Relaxed structures: Pmmn CuTe(001) on Fd-3m LaPt2(100)

7 cells of CuTe(001) on 3 of LaPt2(100), with [2-10] along [001]; the film is strained by +3.7% and −1.2% in the plane and −1.6% along its normal. The learned potential PET-MAD placed the film on the substrate, for up to three pairs of terminations. DFT then relaxed up to 6 Å on each side of the interface, with the rest of the substrate held and the rest of the film rigid, and the same atoms of each slab alone.

The interface (28 Cu, 18 La, 36 Pt and 28 Te atoms), relaxed in r2SCAN+rVV10:
110
Lattice="5.516 5.516 0 -11.032 5.516 0 0 0 38.4" pbc="T T F"
Pt -4.067 2.758 7.369
Pt -1.446 2.756 7.366
Pt 1.449 2.758 7.369
Pt -6.962 8.272 7.366
Pt -4.067 8.274 7.369
Pt -1.446 8.272 7.366
La -8.265 5.522 7.659
La -2.749 5.522 7.659
La 2.767 5.522 7.659
Pt 0.001 1.368 9.188
Pt -5.513 4.144 9.193
Pt 0.002 4.144 9.193
Pt -5.515 6.884 9.188
Pt 0.001 6.884 9.188
Pt -5.513 9.66 9.193
La -2.758 2.76 10.017
La 2.758 2.76 10.017
La -2.758 8.276 10.017
Pt -9.639 5.517 11.074
Pt -6.898 5.514 11.08
Pt -4.123 5.517 11.074
Pt -1.382 5.514 11.08
Pt 1.393 5.517 11.074
Pt 4.134 5.514 11.08
La -5.516 2.758 12.035
La 0 2.758 12.035
La -5.516 8.274 12.035
Pt -2.744 1.434 12.975
Pt 2.781 4.083 12.985
Pt -2.731 4.165 12.989
Pt -8.274 6.86 12.982
Pt -2.728 6.867 12.996
Pt -2.803 9.656 12.967
La -5.546 5.517 13.995
La 0.42 5.517 14.237
La 5.07 5.525 14.294
Pt 1.384 2.659 14.882
Pt -4.18 2.82 14.928
Pt -4.178 8.277 14.861
Pt -1.444 8.335 14.87
Pt -1.415 2.86 14.98
Pt -6.938 8.123 15.017
La -8.35 5.458 15.935
La -2.737 5.554 15.873
Pt 0.112 4.203 16.837
Pt 0.099 1.487 16.881
Pt -5.818 4.106 16.861
Pt -5.441 6.828 16.861
Pt -0.405 6.877 16.897
Pt -5.356 9.595 16.852
La -3.128 1.927 17.513
La 2.821 3.029 17.904
La -3.059 8.372 18.442
Te -4.234 5.19 18.781
Te 4.719 5.548 18.807
La -0.929 4.896 19.308
Te -8.244 5.73 20.035
Te -2.4 2.414 20.688
Te -5.45 8.291 20.712
Te 1.781 4.127 20.78
Te -0.781 7.688 20.758
Cu -4.107 6.209 21.31
Cu -6.291 4.809 21.451
Cu -3.068 8.717 21.686
Cu 1.607 1.795 21.902
Cu -0.399 3.216 22.231
Cu -2.569 4.409 22.242
Cu 0.22 5.74 22.255
Cu 2.975 5.857 22.323
Cu -4.315 2.525 22.556
Cu -8.308 5.398 22.835
Cu -5.266 9.665 22.816
Cu -2.091 6.676 22.881
Cu -6.192 7.032 22.878
Cu 1.69 3.938 23.5
Te -4.689 4.917 23.523
Te -0.329 0.934 23.576
Te -2.503 8.8 24.25
Te -0.96 4.766 24.353
Te 1.692 6.338 24.467
Te -8.248 7.398 24.454
Te -5.273 8.319 24.971
Te -2.463 2.759 27.657
Te 0.689 3.547 27.657
Te 3.841 4.335 27.657
Te -9.555 5.123 27.657
Te -6.403 5.911 27.657
Te -3.251 6.699 27.657
Te -0.099 7.487 27.657
Cu 1.096 1.58 29.297
Cu -5.996 3.944 29.297
Cu -2.844 4.731 29.297
Cu 0.308 5.519 29.297
Cu 3.46 6.308 29.297
Cu -6.784 7.883 29.297
Cu -3.632 8.671 29.297
Cu -4.033 2.359 29.79
Cu -0.881 3.147 29.79
Cu 2.271 3.935 29.79
Cu -7.973 5.511 29.79
Cu -4.821 6.299 29.79
Cu -1.669 7.087 29.79
Cu -5.609 10.239 29.79
Te -0.49 1.177 31.44
Te -4.43 4.329 31.44
Te -1.278 5.117 31.44
Te 1.874 5.905 31.44
Te -8.37 7.481 31.44
Te -5.218 8.269 31.44
Te -2.066 9.057 31.44

The strained slab of Pmmn CuTe(001) alone (28 Cu and 28 Te atoms), relaxed in r2SCAN+rVV10:
56
Lattice="5.516 5.516 0 -11.032 5.516 0 0 0 24" pbc="T T F"
Te -2.458 2.783 6.577
Te 0.694 3.571 6.577
Te 3.846 4.359 6.577
Te -9.55 5.147 6.577
Te -6.398 5.935 6.577
Te -3.246 6.723 6.577
Te -0.094 7.511 6.577
Cu 1.088 1.601 8.215
Cu -6.004 3.965 8.215
Cu -2.852 4.753 8.215
Cu 0.3 5.541 8.215
Cu 3.452 6.329 8.215
Cu -6.792 7.904 8.215
Cu -3.64 8.693 8.215
Cu -4.034 2.389 8.718
Cu -0.882 3.177 8.718
Cu 2.27 3.965 8.718
Cu -7.974 5.541 8.718
Cu -4.822 6.329 8.718
Cu -1.67 7.117 8.718
Cu -5.61 10.269 8.718
Te -0.488 1.207 10.348
Te -4.428 4.359 10.348
Te -1.276 5.147 10.348
Te 1.876 5.935 10.348
Te -8.368 7.511 10.348
Te -5.216 8.299 10.348
Te -2.064 9.087 10.348
Te -2.46 2.789 13.51
Te 0.692 3.577 13.51
Te 3.844 4.365 13.51
Te -9.552 5.153 13.51
Te -6.4 5.941 13.51
Te -3.248 6.729 13.51
Te -0.096 7.517 13.51
Cu 1.098 1.609 15.15
Cu -5.994 3.973 15.15
Cu -2.842 4.761 15.15
Cu 0.31 5.549 15.15
Cu 3.462 6.337 15.15
Cu -6.782 7.913 15.15
Cu -3.63 8.701 15.15
Cu -4.031 2.389 15.642
Cu -0.879 3.177 15.642
Cu 2.273 3.965 15.642
Cu -7.971 5.541 15.642
Cu -4.819 6.329 15.642
Cu -1.667 7.117 15.642
Cu -5.607 10.268 15.642
Te -0.487 1.207 17.293
Te -4.427 4.359 17.293
Te -1.275 5.147 17.293
Te 1.877 5.935 17.293
Te -8.367 7.511 17.293
Te -5.215 8.299 17.293
Te -2.063 9.087 17.293

The interface (28 Cu, 18 La, 36 Pt and 28 Te atoms), relaxed in r2SCAN+rVV10:
110
Lattice="5.516 5.516 0 -11.032 5.516 0 0 0 38.4" pbc="T T F"
Pt -3.798 2.745 7.191
Pt 1.718 2.745 7.191
Pt -3.798 8.261 7.191
La -8.122 5.524 7.5
La -2.606 5.524 7.5
La 2.91 5.524 7.5
Pt -0.09 1.399 8.708
Pt -5.589 4.11 8.717
Pt -0.074 4.11 8.717
Pt -5.606 6.915 8.708
Pt -0.09 6.915 8.708
Pt -5.589 9.626 8.717
La -2.668 2.764 9.679
La -8.184 8.28 9.679
La -2.668 8.28 9.679
Pt -9.664 5.521 10.604
Pt -6.921 5.514 10.631
Pt -4.148 5.521 10.604
Pt -1.405 5.514 10.631
Pt 1.368 5.521 10.604
Pt 4.111 5.514 10.631
La -5.469 2.755 11.597
La 0.047 2.755 11.597
La -5.469 8.271 11.597
Pt -2.758 1.379 12.58
Pt -8.274 4.137 12.58
Pt -2.758 4.137 12.58
Pt 2.758 4.137 12.58
Pt -8.274 6.895 12.58
Pt -2.758 6.895 12.58
La -5.461 5.553 13.644
La 5.205 5.478 13.74
La 0.264 5.501 13.775
Pt -1.361 8.217 14.417
Pt 1.392 2.721 14.471
Pt -4.127 2.848 14.475
Pt -1.322 2.875 14.456
Pt -4.141 8.209 14.534
Pt -6.937 8.19 14.579
La -8.307 5.318 15.443
La -2.622 5.49 15.8
Pt -5.6 4.083 16.325
Pt 0.059 1.42 16.402
Pt -0.109 6.846 16.365
Pt 0.079 4.096 16.53
Pt -5.457 6.912 16.518
Pt -5.588 9.733 16.451
La -2.704 1.376 16.624
La 2.913 3.017 17.544
Pt -3.954 5.121 18.215
Pt -9.476 5.771 18.182
Te -6.8 5.418 18.339
Pt 1.034 5.632 18.444
La -3.706 8.337 18.531
Te -3.936 2.658 19.427
La -0.631 3.28 19.455
Te -2.501 5.725 20.418
Te -6.148 7.998 20.552
Te -10.248 6.224 20.693
Te 2.036 4.87 20.762
Te -7.452 3.739 21.171
Cu -2.843 3.23 21.832
Cu -0.167 5.714 21.752
Cu -1.546 0.86 21.858
Cu -5.247 2.747 21.927
Cu -4.046 7.996 21.976
Cu 1.556 2.668 22.188
Cu -4.113 5.478 22.423
Cu -8.296 5.869 22.474
Cu -7.188 9.339 22.495
Cu -1.861 7.216 22.911
Cu -6.07 7.038 23.029
Cu -5.067 10.457 23.019
Cu 1.817 6.665 23.1
Te -0.733 3.14 23.307
Cu -6.497 4.488 23.501
Te -4.234 3.647 24.19
Te -0.265 5.879 24.338
Te -8.116 7.762 24.349
Te 3.854 5.594 24.364
Te -3.944 7.187 24.485
Te -8.773 4.599 24.786
Te 0.689 1.069 27.582
Te -3.251 1.857 27.582
Te 1.477 4.221 27.582
Te -2.463 5.009 27.582
Te -6.403 5.797 27.582
Te -1.675 8.161 27.582
Te -5.615 8.949 27.582
Cu -1.279 1.475 29.222
Cu 3.449 3.839 29.222
Cu -0.491 4.627 29.222
Cu -4.431 5.415 29.222
Cu -8.371 6.203 29.222
Cu 0.297 7.779 29.222
Cu -3.643 8.567 29.222
Cu 1.077 2.651 29.714
Cu -2.863 3.438 29.714
Cu -6.803 4.226 29.714
Cu 1.865 5.803 29.714
Cu -2.075 6.59 29.714
Cu -6.015 7.378 29.714
Cu -5.227 10.53 29.714
Te -0.893 3.042 31.365
Te -4.833 3.83 31.365
Te -8.773 4.618 31.365
Te 3.835 5.406 31.365
Te -0.105 6.194 31.365
Te -4.045 6.982 31.365
Te -7.985 7.77 31.365

The interface (28 Cu, 18 La, 36 Pt and 28 Te atoms), relaxed in r2SCAN+rVV10:
110
Lattice="5.516 5.516 0 -11.032 5.516 0 0 0 38.4" pbc="T T F"
La -0.008 0.01 7.485
La -5.524 5.526 7.485
La -0.008 5.526 7.485
Pt -4.081 2.755 8.434
Pt -1.438 2.763 8.43
Pt 1.435 2.755 8.434
Pt -6.954 8.279 8.43
Pt -4.081 8.27 8.434
Pt -1.438 8.279 8.43
La -8.279 5.52 9.382
La -2.763 5.52 9.382
La 2.753 5.52 9.382
Pt -0.006 1.363 10.301
Pt -5.516 4.152 10.304
Pt 0 4.152 10.304
Pt -5.522 6.879 10.301
Pt -0.006 6.879 10.301
Pt -5.516 9.668 10.304
La -2.757 2.763 11.319
La 2.759 2.763 11.319
La -2.757 8.279 11.319
Pt -9.647 5.517 12.277
Pt -6.891 5.516 12.284
Pt -4.131 5.517 12.277
Pt -1.375 5.516 12.284
Pt 1.385 5.517 12.277
Pt 4.141 5.516 12.284
La -5.515 2.764 13.308
La -0.003 2.801 13.279
La -5.513 8.238 13.279
Pt -2.774 1.409 14.197
Pt -2.786 4.171 14.198
Pt 2.785 4.151 14.219
Pt -8.302 6.898 14.218
Pt -2.737 6.872 14.196
Pt -2.741 9.634 14.196
La 0.009 0.009 15.242
La 0.138 5.553 15.344
La -5.671 5.496 15.354
Pt -1.364 2.796 16.013
Pt -4.159 8.257 16.012
Pt -4.13 2.812 16.127
Pt 1.369 2.809 16.119
Pt -1.387 8.23 16.124
Pt -6.893 8.254 16.12
La -2.759 5.534 17.315
La 2.849 5.139 17.841
Pt -0.123 1.415 17.935
La -8.374 5.978 17.877
Pt -5.406 9.644 17.934
Pt -5.638 4.118 18.034
Pt -0.096 4.169 18.014
Pt -5.436 6.911 18.016
Pt 0.12 6.956 18.047
Te -4.428 5.377 20.079
Te -1.117 5.769 20.099
Te 2.755 2.82 20.231
Te -7.497 4.146 20.328
Te 1.981 6.984 20.305
Te -0.451 1.913 20.516
Te -5.07 9.278 20.527
Cu 2.326 4.878 21.885
Cu -7.846 6.285 21.887
Cu -3.761 3.346 22.025
Cu -0.905 3.988 21.994
Cu -4.631 7.195 21.97
Cu -1.81 7.743 22.013
Cu 0.001 0.078 22.242
Cu -5.785 4.849 22.317
Cu 0.289 6.34 22.308
Cu 1.314 2.494 22.455
Cu -6.846 8.676 22.453
Cu -2.014 1.584 22.671
Cu -2.829 5.56 22.673
Cu -3.485 9.591 22.684
Te -5.546 2.822 23.878
Te 0.736 4.45 24.033
Te -6.256 6.733 24.036
Te 3.811 5.057 24.143
Te -9.338 6.118 24.148
Te -2.276 3.605 24.206
Te -3.264 7.555 24.209
Te -0.405 2.042 27.287
Te 2.747 2.829 27.287
Te -7.497 4.405 27.287
Te -4.345 5.194 27.287
Te -1.193 5.981 27.287
Te 1.959 6.769 27.287
Te -5.133 9.133 27.287
Cu 0.002 0.074 28.926
Cu -3.938 3.226 28.926
Cu -0.786 4.014 28.926
Cu 2.366 4.802 28.926
Cu -7.878 6.378 28.926
Cu -4.726 7.166 28.926
Cu -1.574 7.954 28.926
Cu -1.975 1.641 29.419
Cu 1.177 2.429 29.419
Cu -5.915 4.793 29.419
Cu -2.763 5.581 29.419
Cu 0.389 6.369 29.419
Cu -6.703 8.733 29.419
Cu -3.551 9.521 29.419
Te -5.524 2.824 31.069
Te -2.372 3.612 31.069
Te 0.78 4.4 31.069
Te 3.932 5.188 31.069
Te -9.464 5.976 31.069
Te -6.312 6.764 31.069
Te -3.16 7.552 31.069
